Relaxed structures from a DFT study of gaseous GeH2(vinyl); name: dihydrido(vinyl)germanium

They can include metastable forms and fragments. An ion may have rearranged or come apart. Learned potentials proposed many of the starting structures.

The neutral form of GeH2(vinyl) (2 C, 1 Ge and 5 H atoms, doublet), relaxed in ωB97X-D3(BJ):
8
pbc="F F F"
Ge -1.519 -0.083 0.292
H -2.069 -0.02 1.729
H -1.803 1.219 -0.48
C 1.188 0.039 -0.658
C 0.363 -0.486 0.248
H 0.844 0.759 -1.397
H 2.243 -0.219 -0.692
H 0.753 -1.21 0.959

The cation of GeH2(vinyl) (2 C, 1 Ge and 5 H atoms, charge +1, singlet), relaxed in ωB97X-D3(BJ):
8
pbc="F F F"
Ge -1.323 0.217 0.466
H -2.303 -0.228 1.537
H -1.762 1.264 -0.545
C 1.183 0.009 -0.658
C 0.404 -0.462 0.33
H 0.841 0.759 -1.367
H 2.201 -0.348 -0.791
H 0.76 -1.211 1.029

The anion of GeH2(vinyl) (2 C, 1 Ge and 5 H atoms, charge -1, singlet), relaxed in ωB97X-D3(BJ):
8
pbc="F F F"
Ge 0.846 0.936 1.218
H 1.315 -0.551 1.593
H -0.358 0.98 2.281
C -0.188 -0.663 -1.137
C -0.3 0.409 -0.347
H -0.793 -0.803 -2.036
H 0.521 -1.458 -0.911
H -1.043 1.151 -0.661
